Relaxed point defects in CuAlI4 (I-4)

Each is one defect in a periodic cell, named by the atoms that it adds and removes. Nearby atoms may have rearranged, and its site needn't be the most stable one. Unless it was free, the lattice is the bulk crystal's, which may come from another functional.

One I vacancy (Al8Cu8I31, charge +1), loosely relaxed in r2SCAN+rVV10:
47
Lattice="-12.1703 0 0 0 -12.1703 0 -6.0852 -6.0852 11.4528" pbc="T T T"
Cu -6.037 -6.115 0.008
Cu -12.171 -6.029 0.027
I -4.549 -10.632 1.421
I -7.58 -7.649 1.436
I -1.578 -7.608 1.442
I -10.607 -4.544 1.438
I -4.554 -4.516 1.425
I -7.572 -1.556 1.431
I -1.529 -1.608 1.425
Al -6.08 -9.164 2.836
Al -12.128 -3.067 2.847
Al -6.069 -3.045 2.861
Al -13.048 -8.371 3.751
I -13.524 -10.799 4.216
I -10.684 -13.68 4.26
I -4.599 -13.702 4.312
I -7.598 -10.627 4.277
I -10.698 -7.617 4.28
I -4.578 -7.629 4.297
I -7.547 -4.557 4.307
I -13.637 -4.537 4.312
Cu -14.924 -9.059 5.518
Cu -9.101 -15.182 5.7
Cu -3.063 -15.212 5.75
Cu -9.169 -9.179 5.768
I -4.39 -10.6 7.038
I -7.586 -13.626 7.134
I -7.644 -7.563 7.112
I -13.576 -7.545 7.141
I -4.562 -4.677 7.112
I -13.693 -13.695 7.187
I -10.668 -10.735 7.172
I -10.633 -4.536 7.159
Al -15.189 -12.152 8.574
Al -9.111 -12.191 8.593
Al -15.196 -6.072 8.569
Al -9.146 -6.066 8.55
I -7.582 -16.782 10
I -13.761 -16.749 10.044
I -10.555 -13.717 10.049
I -16.727 -13.637 10.001
I -13.693 -10.684 10.036
I -7.648 -10.646 10.015
I -16.515 -7.725 10.019
I -10.593 -7.593 10.001
Cu -6.41 -6.653 10.913
Cu -12.162 -6.095 11.434

One I vacancy (Al8Cu8I31, charge -1), loosely relaxed in r2SCAN+rVV10:
47
Lattice="-12.1703 0 0 0 -12.1703 0 -6.0852 -6.0852 11.4528" pbc="T T T"
Cu -6.054 -6.094 0.023
Cu -0.111 -6.142 0.035
Cu -12.067 -11.511 0.634
I -4.516 -10.602 1.408
I -7.548 -7.669 1.446
I -1.583 -7.688 1.433
I -10.708 -4.548 1.426
I -4.531 -4.518 1.432
I -7.54 -1.553 1.405
I -1.461 -1.52 1.385
Al -12.201 -9.787 2.241
Al -12.192 -3.026 2.843
Al -6.024 -9.15 2.87
Al -6.042 -3.026 2.859
I -10.737 -8.094 3.843
I -10.682 -13.668 4.245
I -4.567 -13.689 4.295
I -13.747 -10.716 4.304
I -7.455 -10.715 4.294
I -4.601 -7.616 4.333
I -13.632 -4.554 4.317
I -7.547 -4.534 4.275
Cu -9.185 -9.2 5.544
Cu -15.194 -15.209 5.736
Cu -15.201 -9.17 5.718
Cu -9.146 -3.026 5.691
I -7.704 -7.593 7.04
I -10.661 -4.656 7.034
I -10.657 -10.711 7.097
I -7.628 -13.661 7.153
I -13.719 -13.626 7.184
I -4.548 -4.58 7.177
I -4.568 -10.642 7.268
I -13.798 -7.576 7.269
Al -9.132 -6.074 8.533
Al -15.24 -12.181 8.649
Al -9.148 -12.154 8.566
Al -15.206 -5.979 8.705
I -7.696 -16.76 10.008
I -13.608 -16.633 10.004
I -10.613 -13.678 10.001
I -7.667 -10.651 10.002
I -10.603 -7.598 9.988
I -16.701 -13.703 10.1
I -13.747 -10.671 10.081
I -16.706 -7.131 10.419
Cu -12.127 -18.225 11.432

One Al vacancy (Al7Cu8I32, charge -3), relaxed in r2SCAN+rVV10:
47
Lattice="-12.1703 0 0 0 -12.1703 0 -6.0852 -6.0852 11.4528" pbc="T T T"
Cu -6.082 -12.139 0.022
Cu -6.086 -6.114 0.031
Cu -11.976 -12.152 0.077
Cu -0.201 -6.11 0.086
I -10.515 -10.693 1.436
I -4.568 -10.578 1.421
I -7.602 -7.681 1.417
I -1.66 -7.573 1.44
I -10.692 -4.49 1.371
I -1.482 -1.596 1.361
I -4.564 -4.572 1.483
I -7.6 -1.516 1.467
Al -12.172 -3.04 2.84
Al -6.085 -9.128 2.885
Al -6.085 -3.04 2.858
I -10.727 -13.694 4.305
I -4.569 -13.696 4.255
I -13.73 -10.793 4.297
I -10.609 -7.454 4.291
I -13.609 -4.558 4.316
I -7.599 -4.555 4.258
I -7.532 -10.601 4.368
I -4.642 -7.648 4.362
Cu -3.023 -9.321 5.639
Cu -9.159 -8.928 5.641
Cu -15.181 -3.04 5.694
Cu -9.153 -3.03 5.692
I -10.617 -10.67 7.022
I -13.723 -7.584 7.02
I -13.739 -13.673 7.225
I -7.625 -13.667 7.163
I -4.606 -10.73 7.233
I -7.57 -7.525 7.238
I -10.597 -4.563 7.22
I -4.542 -4.58 7.151
Al -9.168 -12.113 8.531
Al -15.174 -6.138 8.524
Al -9.075 -6.042 8.647
Al -15.272 -12.205 8.652
I -7.693 -10.612 9.948
I -16.642 -7.647 9.945
I -13.71 -16.779 9.958
I -10.633 -13.643 9.963
I -13.711 -10.669 10.024
I -10.628 -7.586 10.018
I -7.631 -16.77 10.159
I -16.707 -13.655 10.168

One Al vacancy (Al7Cu8I32, charge -2, atomic moments summing to 0.8 μB), relaxed in r2SCAN+rVV10:
47
Lattice="-12.1703 0 0 0 -12.1703 0 -6.0852 -6.0852 11.4528" pbc="T T T"
Cu -6.078 -12.146 0.02
Cu -6.087 -6.11 0.023
Cu -11.985 -12.135 0.12
Cu -0.191 -6.101 0.101
I -4.563 -10.578 1.422
I -7.607 -7.671 1.426
I -10.678 -4.491 1.379
I -1.49 -1.601 1.372
I -10.621 -10.625 1.511
I -1.588 -7.61 1.464
I -4.569 -4.56 1.469
I -7.599 -1.529 1.455
Al -6.082 -9.125 2.878
Al -12.17 -3.046 2.85
Al -6.085 -3.041 2.86
I -13.664 -10.709 4.233
I -10.701 -7.57 4.248
I -10.726 -13.701 4.313
I -4.579 -13.694 4.265
I -4.628 -7.64 4.348
I -13.614 -4.567 4.312
I -7.581 -4.558 4.276
I -7.524 -10.616 4.358
Cu -2.995 -9.321 5.616
Cu -9.161 -8.938 5.602
Cu -15.186 -3.042 5.694
Cu -9.148 -3.041 5.702
I -10.613 -10.674 7.052
I -13.723 -7.58 7.072
I -4.539 -4.583 7.149
I -13.726 -13.652 7.186
I -7.63 -13.663 7.16
I -4.568 -10.701 7.19
I -7.599 -7.544 7.196
I -10.613 -4.604 7.181
Al -9.16 -12.126 8.548
Al -15.189 -6.118 8.547
Al -15.251 -12.197 8.631
Al -9.089 -6.055 8.633
I -13.743 -16.767 10.009
I -10.608 -13.659 9.996
I -13.722 -10.669 10.029
I -7.661 -10.622 9.959
I -16.674 -7.61 9.992
I -10.618 -7.59 10.025
I -7.635 -16.765 10.123
I -16.707 -13.647 10.128

One interstitial I atom (Al8Cu8I33, charge +1), loosely relaxed in r2SCAN+rVV10:
49
Lattice="-12.1703 0 0 0 -12.1703 0 -6.0852 -6.0852 11.4528" pbc="T T T"
Cu -6.078 -12.097 0.031
Cu -12.159 -0.454 0.212
I -10.65 -9.41 1.022
I -7.465 -7.435 1.333
I -1.706 -7.295 1.339
I -10.68 -4.582 1.348
I -4.564 -10.525 1.433
I -4.542 -4.502 1.378
I -7.52 -1.613 1.398
I -1.735 -1.866 1.464
I -10.677 -11.917 2.292
Al -6.048 -8.968 2.808
Al -12.388 -3.39 2.806
Al -12.293 -8.523 2.892
Al -6.029 -3.063 2.856
I -13.599 -10.325 4.129
I -7.6 -10.421 4.223
I -4.617 -13.696 4.322
I -4.62 -7.45 4.276
I -7.522 -4.604 4.258
I -10.874 -14.139 4.408
I -10.72 -7.278 4.451
I -13.779 -4.694 4.466
Cu -15.154 -8.903 5.655
Cu -9.153 -8.95 5.714
Cu -3.118 -15.208 5.8
Cu -8.967 -3.193 5.822
I -7.63 -13.479 6.948
I -4.5 -10.568 6.932
I -10.713 -10.601 6.981
I -13.696 -13.617 7.109
I -13.67 -7.489 7.238
I -7.575 -7.472 7.158
I -4.618 -4.59 7.242
I -10.518 -4.507 7.385
Al -15.177 -12.003 8.414
Al -9.166 -12.046 8.416
Al -15.248 -6.066 8.652
Al -8.998 -6.07 8.747
I -16.846 -13.466 9.693
I -7.689 -10.504 9.805
I -10.537 -13.595 9.906
I -13.736 -10.578 9.947
I -16.65 -7.722 10.006
I -13.808 -16.699 10.111
I -10.613 -7.549 10.051
I -7.471 -16.897 10.324
Cu -12.07 -12.047 11.273
Cu -6.186 -12.036 11.255

One interstitial I atom (Al8Cu8I33, charge -1), loosely relaxed in r2SCAN+rVV10:
49
Lattice="-12.1703 0 0 0 -12.1703 0 -6.0852 -6.0852 11.4528" pbc="T T T"
Cu -6.289 -6.788 0.001
Cu -6.214 -11.978 0.075
I -4.479 -3.424 1.201
I -1.401 -1.458 1.255
I -10.665 -10.783 1.428
I -8.057 -8.101 1.4
I -1.384 -7.812 1.393
I -10.649 -4.538 1.374
I -7.799 -1.309 1.465
I -4.628 -10.609 1.571
I -4.775 -6.674 2.053
Al -12.177 -2.998 2.739
Al -12.11 -9.27 2.876
Al -6.032 -8.853 2.928
Al -6.109 -2.624 2.874
I -13.774 -4.47 4.098
I -7.427 -4.437 4.146
I -10.727 -13.688 4.24
I -13.61 -10.771 4.318
I -7.609 -10.608 4.327
I -10.749 -7.687 4.332
I -4.69 -13.437 4.53
I -4.833 -8.115 5.194
Cu -3.042 -15.094 5.636
Cu -9.025 -2.985 5.558
Cu -9.185 -9.221 5.764
Cu -14.934 -9.386 5.996
I -10.647 -4.546 6.854
I -4.515 -4.585 7.023
I -7.621 -13.592 7.086
I -13.612 -13.735 7.16
I -13.561 -7.553 7.159
I -10.72 -10.705 7.264
I -7.792 -7.576 7.25
I -4.345 -10.834 7.519
Al -15.178 -6.065 8.461
Al -9.223 -5.894 8.479
Al -9.216 -12.289 8.593
Al -15.028 -12.392 8.819
I -10.63 -13.997 9.829
I -13.793 -16.681 9.919
I -7.62 -16.64 9.88
I -16.666 -7.593 9.868
I -10.738 -7.272 9.941
I -16.709 -13.874 10.049
I -7.758 -10.817 10.109
I -13.544 -10.919 10.292
Cu -6.042 -6.011 11.215
Cu -18.189 -12.261 11.438

One interstitial I atom (Al8Cu8I33, charge -2, atomic moments summing to 0.5 μB), loosely relaxed in r2SCAN+rVV10:
49
Lattice="-12.1703 0 0 0 -12.1703 0 -6.0852 -6.0852 11.4528" pbc="T T T"
Cu -6.187 -11.961 0.026
I -4.465 -3.419 1.137
I -1.346 -7.741 1.344
I -10.682 -10.776 1.39
I -8.109 -8.105 1.429
I -1.411 -1.431 1.385
I -7.785 -1.291 1.44
I -10.58 -4.541 1.544
I -4.622 -10.647 1.592
I -4.791 -6.693 1.881
Al -12.116 -9.241 2.835
Al -12.155 -2.987 2.821
Al -6.09 -2.629 2.823
Al -6.02 -8.832 2.881
I -13.792 -4.483 4.127
I -7.388 -4.416 4.135
I -10.705 -13.665 4.311
I -13.604 -10.742 4.283
I -7.547 -10.568 4.36
I -10.767 -7.719 4.354
I -4.716 -13.463 4.519
I -4.733 -8.022 5.081
Cu -8.95 -15.109 5.614
Cu -3.119 -15.148 5.657
Cu -9.196 -9.259 5.806
Cu -14.932 -9.393 5.975
I -10.608 -4.614 6.746
I -13.675 -13.718 7.09
I -4.564 -4.61 7.079
I -7.679 -13.567 7.217
I -13.588 -7.612 7.24
I -7.746 -7.528 7.161
I -10.672 -10.73 7.316
I -4.369 -10.835 7.421
Al -9.186 -5.883 8.43
Al -15.239 -6.125 8.512
Al -15.061 -12.372 8.769
Al -9.239 -12.28 9.01
I -10.944 -14.328 9.713
I -13.829 -16.708 9.902
I -7.633 -16.648 9.908
I -16.741 -7.664 9.891
I -10.692 -7.26 9.903
I -16.709 -13.827 10.057
I -7.368 -10.464 10.065
I -13.574 -10.947 10.271
Cu -6.082 -6.064 11.232
Cu -12.452 -13.022 11.315
Cu -18.151 -12.115 11.433

One interstitial Cu atom (Al8Cu9I32, charge +1), relaxed in r2SCAN+rVV10:
49
Lattice="-12.1703 0 0 0 -12.1703 0 -6.0852 -6.0852 11.4528" pbc="T T T"
Cu -6.097 -12.142 0.036
Cu -12.159 -6.12 0.033
I -10.662 -10.621 1.426
I -4.561 -10.599 1.428
I -1.526 -7.658 1.424
I -7.594 -7.634 1.424
I -10.668 -4.506 1.407
I -7.588 -1.588 1.401
I -4.562 -4.567 1.476
I -1.516 -1.518 1.463
Al -12.167 -9.13 2.864
Al -6.091 -9.126 2.864
Al -12.17 -3.105 2.907
Al -6.085 -2.98 2.909
I -10.724 -13.716 4.307
I -4.57 -13.669 4.306
I -7.566 -10.655 4.285
I -13.641 -10.641 4.306
I -10.687 -7.603 4.281
I -4.612 -7.617 4.304
I -13.678 -4.586 4.316
I -7.529 -4.548 4.304
Cu -9.13 -9.131 5.691
Cu -3.043 -9.129 5.725
Cu -9.123 -3.046 5.719
Cu -15.208 -15.209 5.758
I -10.671 -10.655 7.145
I -4.555 -10.696 7.148
I -13.705 -7.554 7.149
I -7.583 -7.607 7.146
I -10.632 -4.63 7.138
I -13.683 -13.649 7.169
I -7.624 -13.625 7.151
I -4.566 -4.597 7.165
Al -9.189 -12.174 8.541
Al -9.067 -6.08 8.532
Al -15.214 -12.175 8.588
Al -15.214 -6.076 8.59
I -7.676 -16.751 10.043
I -13.724 -16.741 10.027
I -16.693 -13.687 10.029
I -10.58 -13.679 10.048
I -7.601 -10.651 9.979
I -13.743 -10.648 10.028
I -16.679 -7.615 10.028
I -10.641 -7.599 9.98
Cu -12.194 -12.183 11.412
Cu -9.124 -9.134 11.449
Cu -18.225 -6.071 11.4

One interstitial Al atom (Al9Cu8I32, charge +3), relaxed in r2SCAN+rVV10:
49
Lattice="-12.1703 0 0 0 -12.1703 0 -6.0852 -6.0852 11.4528" pbc="T T T"
Cu -6.188 -12.041 0.149
Cu -12.069 -6.21 0.145
I -4.544 -10.578 1.443
I -1.535 -7.688 1.435
I -7.604 -7.606 1.448
I -4.594 -4.551 1.441
I -10.621 -4.51 1.406
I -7.626 -1.587 1.391
I -1.495 -1.536 1.443
I -10.652 -10.665 1.46
Al -12.17 -9.16 2.881
Al -6.081 -9.099 2.879
Al -12.092 -3.253 3.022
Al -6.166 -2.839 3.022
I -10.754 -13.722 4.317
I -4.513 -13.632 4.309
I -13.653 -10.66 4.32
I -7.561 -10.653 4.267
I -10.69 -7.602 4.263
I -4.597 -7.591 4.311
I -13.735 -4.634 4.318
I -7.496 -4.545 4.326
Cu -9.122 -9.123 5.639
Cu -15.208 -9.119 5.731
Cu -9.124 -3.043 5.715
Cu -15.212 -15.217 5.806
I -7.636 -13.59 7.128
I -4.571 -10.682 7.14
I -10.707 -10.594 7.138
I -7.534 -7.659 7.144
I -10.622 -4.663 7.12
I -13.684 -13.648 7.18
I -13.677 -7.562 7.154
I -4.573 -4.604 7.181
Al -9.337 -12.254 8.424
Al -8.925 -6.006 8.419
Al -15.238 -12.172 8.569
Al -15.192 -6.078 8.577
I -13.705 -16.723 10.009
I -7.674 -16.711 10.044
I -16.724 -13.698 10.004
I -7.614 -10.683 10.007
I -13.77 -10.633 10.013
I -16.66 -7.625 10.016
I -10.632 -7.568 10.01
I -10.577 -13.72 10.057
Cu -18.138 -18.152 11.291
Cu -12.29 -12.274 11.292
Al -9.127 -9.13 11.446

I in place of one Cu atom (Al8Cu7I33, charge -2), loosely relaxed in r2SCAN+rVV10:
48
Lattice="-12.1703 0 0 0 -12.1703 0 -6.0852 -6.0852 11.4528" pbc="T T T"
Cu -6.036 -12.043 0.06
I -1.177 -11.37 1.164
I -1.652 -2.566 1.166
I -10.473 -4.746 1.43
I -4.642 -4.645 1.411
I -7.52 -1.538 1.414
I -1.434 -7.554 1.497
I -7.589 -7.486 1.525
I -4.646 -10.453 1.561
I -9.909 -10.379 1.69
Al -12.187 -9.554 2.58
Al -12.201 -3.436 2.785
Al -6.042 -3.058 2.837
Al -6.133 -8.983 2.98
I -10.907 -13.757 4.005
I -4.469 -13.751 4.218
I -10.865 -7.747 4.286
I -7.543 -4.503 4.324
I -4.561 -7.525 4.393
I -13.622 -4.802 4.422
I -7.408 -10.524 4.538
I -13.566 -10.545 4.663
Cu -9.372 -3.026 5.493
Cu -9.249 -9.077 5.702
Cu -15.094 -3.103 5.679
Cu -15.212 -9.023 5.87
I -7.819 -13.516 6.733
I -10.789 -4.638 6.929
I -13.63 -13.682 7.128
I -7.671 -7.556 7.133
I -4.424 -4.635 7.122
I -4.532 -10.724 7.192
I -10.695 -10.619 7.258
I -13.656 -7.571 7.357
Al -9.102 -5.865 8.409
Al -9.171 -12.24 8.473
Al -15.184 -12.24 8.562
Al -15.199 -6.08 8.736
I -7.583 -16.291 9.253
I -7.497 -10.895 9.804
I -13.623 -16.659 10.003
I -16.604 -13.82 9.972
I -10.587 -13.745 9.991
I -13.75 -10.697 10.009
I -10.419 -7.329 10.085
I -16.737 -7.414 10.175
Cu -18.141 -12.305 11.418
Cu -12.18 -12.245 11.364

I in place of one Cu atom (Al8Cu7I33, charge -1, atomic moments summing to 0.7 μB), relaxed in r2SCAN+rVV10:
48
Lattice="-12.1703 0 0 0 -12.1703 0 -6.0852 -6.0852 11.4528" pbc="T T T"
Cu -6.016 -12.098 0.016
I -1.882 -2.305 1.326
I -12.501 -11.619 1.352
I -1.461 -7.728 1.417
I -10.666 -4.682 1.407
I -4.644 -4.617 1.391
I -7.553 -1.527 1.408
I -4.477 -10.594 1.489
I -9.862 -9.935 1.458
I -7.404 -7.502 1.486
Al -12.107 -9.373 2.757
Al -12.313 -3.324 2.821
Al -6.093 -3.066 2.834
Al -5.954 -9.072 2.918
I -10.885 -13.803 4.132
I -4.595 -13.784 4.313
I -7.591 -4.562 4.265
I -7.414 -10.559 4.394
I -10.838 -7.68 4.374
I -4.538 -7.526 4.366
I -13.698 -4.782 4.396
I -13.67 -10.521 4.564
Cu -9.277 -3.058 5.562
Cu -9.144 -9.078 5.693
Cu -15.191 -3.146 5.737
Cu -15.22 -8.999 5.901
I -7.715 -13.622 6.886
I -10.764 -4.638 6.956
I -13.699 -13.658 7.091
I -10.655 -10.687 7.119
I -7.635 -7.54 7.139
I -4.597 -10.655 7.165
I -4.529 -4.64 7.205
I -13.64 -7.525 7.284
Al -15.225 -12.173 8.509
Al -9.16 -12.241 8.464
Al -9.167 -5.963 8.456
Al -15.193 -6.088 8.706
I -7.764 -16.475 9.634
I -16.699 -13.723 9.882
I -10.629 -13.742 9.923
I -7.638 -10.801 9.904
I -13.598 -16.675 9.97
I -13.775 -10.662 9.98
I -10.554 -7.506 9.993
I -16.651 -7.552 10.104
Cu -12.137 -12.162 11.269
Cu -6.087 -12.292 11.384

I in place of one Al atom (Al7Cu8I33, charge +2), relaxed in r2SCAN+rVV10:
48
Lattice="-12.1703 0 0 0 -12.1703 0 -6.0852 -6.0852 11.4528" pbc="T T T"
Cu -0.233 -6.023 0.088
I -10.306 -10.7 0.778
I -1.762 -7.635 1.104
I -7.643 -7.599 1.405
I -10.733 -4.521 1.411
I -4.569 -4.481 1.436
I -7.606 -1.565 1.427
I -4.612 -10.621 1.45
I -1.493 -1.46 1.452
Al -6.141 -9.105 2.831
Al -12.2 -3.009 2.877
Al -6.081 -3.013 2.887
I -11.669 -9.759 3.092
I -4.653 -7.558 4.243
I -10.684 -13.67 4.298
I -4.6 -13.669 4.334
I -7.654 -10.588 4.282
I -13.677 -4.526 4.315
I -7.574 -4.514 4.327
I -13.981 -10.816 4.589
I -10.659 -7.36 4.648
Cu -3.226 -9.092 5.727
Cu -15.226 -15.18 5.781
Cu -9.141 -15.184 5.766
Cu -9.104 -8.988 5.768
I -10.638 -10.688 7.124
I -13.751 -7.574 7.104
I -10.632 -4.685 7.082
I -13.645 -13.699 7.247
I -7.605 -13.651 7.207
I -4.584 -10.728 7.164
I -7.496 -7.569 7.207
I -4.594 -4.57 7.194
Al -15.218 -6.087 8.545
Al -15.169 -12.161 8.623
Al -9.099 -12.108 8.583
Al -9.111 -6.152 8.6
I -13.631 -16.771 9.939
I -16.636 -7.712 9.949
I -7.684 -16.782 10.044
I -13.7 -10.6 10.021
I -7.653 -10.513 9.98
I -10.627 -7.655 9.997
I -16.724 -13.569 10.052
I -10.562 -13.624 10.099
Cu -18.175 -6.189 11.334
Cu -12.157 -12.115 11.448
Cu -12.162 -6.129 11.446

I in place of one Al atom (Al7Cu8I33, charge -2), relaxed in r2SCAN+rVV10:
48
Lattice="-12.1703 0 0 0 -12.1703 0 -6.0852 -6.0852 11.4528" pbc="T T T"
Cu -11.997 -12.168 0.007
Cu -0.151 -6.072 0.096
I -10.327 -10.772 1.196
I -7.56 -7.686 1.242
I -4.626 -10.59 1.257
I -1.821 -7.454 1.294
I -10.672 -4.464 1.4
I -4.556 -4.55 1.43
I -1.473 -1.575 1.373
I -7.634 -1.53 1.406
Al -6.104 -9.142 2.752
Al -6.105 -3.04 2.773
Al -12.163 -3.01 2.865
I -12.162 -9.177 4.153
I -4.638 -13.731 4.268
I -10.73 -13.639 4.333
I -14.321 -11.064 4.256
I -7.512 -10.644 4.262
I -4.702 -7.638 4.262
I -10.037 -7.238 4.254
I -13.594 -4.55 4.336
I -7.568 -4.515 4.276
Cu -9.138 -15.159 5.71
Cu -3.318 -9.314 5.712
Cu -8.864 -8.96 5.747
Cu -3.055 -3.064 5.705
I -13.856 -7.662 7.003
I -10.479 -10.6 7.053
I -4.59 -4.603 7.146
I -13.796 -13.674 7.226
I -7.581 -13.664 7.176
I -10.559 -4.58 7.202
I -4.758 -10.765 7.301
I -7.427 -7.489 7.312
Al -15.257 -6.172 8.53
Al -9.069 -12.09 8.568
Al -15.319 -12.201 8.669
Al -9.037 -6.037 8.662
I -13.651 -16.812 9.787
I -10.654 -13.614 9.85
I -13.739 -10.639 9.971
I -7.663 -10.551 9.997
I -16.669 -7.717 9.96
I -10.591 -7.613 9.978
I -7.624 -16.735 10.164
I -16.721 -13.664 10.191
Cu -12.133 -12.131 11.38
Cu -12.222 -6.125 11.36

I in place of one Al atom (Al7Cu8I33, charge -4), loosely relaxed in r2SCAN+rVV10:
48
Lattice="-12.1703 0 0 0 -12.1703 0 -6.0852 -6.0852 11.4528" pbc="T T T"
Cu -6.106 -6.106 0.029
I -4.609 -10.796 1.237
I -1.402 -8.994 1.155
I -10.22 -4.128 1.25
I -10.182 -11.085 1.366
I -7.584 -7.758 1.361
I -4.643 -4.489 1.457
I -1.405 -1.571 1.46
I -7.585 -1.493 1.517
I -1.194 -5.761 1.869
Cu -12.521 -11.024 2.261
Al -6.051 -9.304 2.724
Al -12.363 -3.459 2.722
Al -6.118 -3.02 2.921
I -4.441 -7.825 4.065
I -10.758 -7.684 4.089
I -10.768 -13.968 4.253
I -7.442 -10.738 4.297
I -7.508 -4.642 4.319
I -4.642 -13.658 4.359
I -13.654 -11.212 4.553
I -13.697 -4.275 4.926
Cu -9.247 -9.137 5.387
Cu -2.972 -9.442 5.516
Cu -9.213 -3.194 5.686
Cu -3.26 -14.98 6.079
I -10.582 -10.872 6.927
I -13.762 -7.669 6.9
I -7.602 -7.738 6.888
I -10.683 -4.806 7.077
I -7.64 -13.851 7.189
I -4.563 -10.802 7.186
I -4.677 -4.622 7.263
I -13.749 -13.703 7.581
Al -9.133 -6.354 8.384
Al -9.072 -12.171 8.5
Al -15.249 -6.279 8.454
Al -15.322 -12.159 8.822
I -7.561 -10.48 9.665
I -13.657 -16.963 9.818
I -10.703 -7.869 9.799
I -16.702 -7.737 9.834
I -7.742 -17.189 9.919
I -13.664 -10.607 10.036
I -10.444 -13.612 10.129
I -16.812 -13.659 10.265
Cu -17.945 -11.617 11.276
Cu -12.161 -6.318 11.293

I in place of one Al atom (Al7Cu8I33, charge +1, atomic moments summing to 0.8 μB), loosely relaxed in r2SCAN+rVV10:
48
Lattice="-12.1703 0 0 0 -12.1703 0 -6.0852 -6.0852 11.4528" pbc="T T T"
Cu -6.064 -0.026 0.004
Cu -0.214 -6.014 0.085
I -10.282 -10.728 0.783
I -1.731 -7.588 1.185
I -4.615 -10.583 1.442
I -7.649 -7.603 1.378
I -10.717 -4.499 1.416
I -4.558 -4.497 1.435
I -7.592 -1.554 1.441
I -1.483 -1.442 1.438
Al -6.149 -9.085 2.834
Al -12.202 -2.997 2.872
Al -6.07 -3.024 2.871
I -11.665 -9.851 3.113
I -10.703 -13.685 4.321
I -4.611 -13.675 4.32
I -7.652 -10.557 4.295
I -4.685 -7.545 4.264
I -13.682 -4.519 4.292
I -7.561 -4.535 4.301
I -14.008 -10.825 4.601
I -10.638 -7.419 4.623
Cu -9.143 -15.218 5.748
Cu -3.238 -9.072 5.741
Cu -15.228 -15.182 5.763
Cu -9.046 -8.956 5.841
I -10.609 -10.667 7.14
I -13.758 -7.56 7.091
I -10.616 -4.74 7.059
I -7.637 -13.673 7.188
I -4.622 -10.718 7.161
I -4.589 -4.555 7.2
I -13.685 -13.718 7.269
I -7.447 -7.554 7.252
Al -15.234 -6.092 8.541
Al -15.193 -12.143 8.608
Al -9.112 -12.13 8.592
Al -9.09 -6.154 8.611
I -13.623 -16.786 9.91
I -7.711 -16.75 10.044
I -13.704 -10.601 9.996
I -7.644 -10.536 9.97
I -16.633 -7.715 9.953
I -10.613 -7.634 10.016
I -16.734 -13.555 10.051
I -10.588 -13.641 10.06
Cu -6.024 -6.164 11.296
Cu -12.17 -12.117 11.438

I in place of one Al atom (Al7Cu8I33, charge -1, atomic moments summing to 0.8 μB), relaxed in r2SCAN+rVV10:
48
Lattice="-12.1703 0 0 0 -12.1703 0 -6.0852 -6.0852 11.4528" pbc="T T T"
Cu -11.991 -12.171 0.048
Cu -0.154 -6.06 0.09
I -7.56 -7.686 1.249
I -10.444 -10.696 1.269
I -4.627 -10.584 1.251
I -1.742 -7.513 1.287
I -10.662 -4.464 1.385
I -4.564 -4.544 1.423
I -1.472 -1.595 1.357
I -7.619 -1.548 1.407
Al -6.099 -9.14 2.756
Al -6.097 -3.045 2.796
Al -12.155 -3.021 2.867
I -12.165 -9.164 4.064
I -14.297 -11.055 4.247
I -10.722 -13.651 4.322
I -4.638 -13.731 4.28
I -7.512 -10.643 4.259
I -4.689 -7.631 4.254
I -10.06 -7.229 4.255
I -13.605 -4.555 4.313
I -7.557 -4.515 4.296
Cu -9.138 -15.17 5.722
Cu -3.303 -9.311 5.705
Cu -8.886 -8.958 5.728
Cu -3.046 -3.058 5.707
I -13.835 -7.685 7.032
I -10.495 -10.581 7.062
I -4.583 -4.613 7.119
I -13.785 -13.673 7.225
I -7.582 -13.651 7.156
I -10.576 -4.577 7.218
I -4.742 -10.753 7.293
I -7.444 -7.497 7.295
Al -9.076 -12.095 8.544
Al -15.254 -6.163 8.509
Al -15.302 -12.193 8.658
Al -9.049 -6.047 8.651
I -13.72 -16.829 9.87
I -10.614 -13.606 9.894
I -13.744 -10.633 9.978
I -7.68 -10.57 10.02
I -16.658 -7.683 9.994
I -10.59 -7.624 9.975
I -7.612 -16.733 10.131
I -16.733 -13.667 10.149
Cu -12.144 -12.132 11.378
Cu -12.204 -6.138 11.363

I in place of one Al atom (Al7Cu8I33, charge -3, atomic moments summing to 0.8 μB), relaxed in r2SCAN+rVV10:
48
Lattice="-12.1703 0 0 0 -12.1703 0 -6.0852 -6.0852 11.4528" pbc="T T T"
I -4.579 -10.725 1.246
I -10.359 -11.11 1.281
I -7.584 -7.757 1.337
I -10.263 -4.262 1.305
I -4.771 -4.429 1.445
I -1.1 -9.037 1.539
I -1.441 -1.674 1.469
I -7.613 -1.473 1.485
I -1.448 -5.727 1.61
Cu -12.625 -11.358 2.27
Al -6.043 -9.254 2.736
Al -12.35 -3.56 2.741
Al -6.22 -3.003 2.948
I -4.428 -7.775 4.069
I -10.687 -7.521 4.161
I -10.807 -13.998 4.265
I -4.649 -13.716 4.348
I -7.493 -10.662 4.276
I -7.592 -4.631 4.327
I -13.739 -11.278 4.582
I -13.612 -4.441 4.877
Cu -2.95 -9.383 5.501
Cu -9.233 -9.033 5.47
Cu -9.22 -3.154 5.735
Cu -3.194 -15.098 5.956
I -10.596 -10.805 6.915
I -7.586 -7.601 6.922
I -13.691 -7.739 6.957
I -4.544 -10.81 7.109
I -7.628 -13.786 7.154
I -4.622 -4.716 7.181
I -10.645 -4.674 7.265
I -13.735 -13.787 7.526
Al -9.058 -12.107 8.461
Al -15.227 -6.336 8.453
Al -9.08 -6.257 8.491
Al -15.311 -12.2 8.717
I -7.512 -10.411 9.542
I -16.681 -7.792 9.839
I -13.716 -16.971 9.863
I -10.635 -7.807 9.878
I -7.624 -17.103 9.992
I -13.703 -10.658 9.992
I -16.821 -13.652 10.182
I -10.349 -13.545 10.163
Cu -17.999 -11.616 11.177
Cu -12.139 -6.263 11.319
Cu -12.2 -12.207 11.438
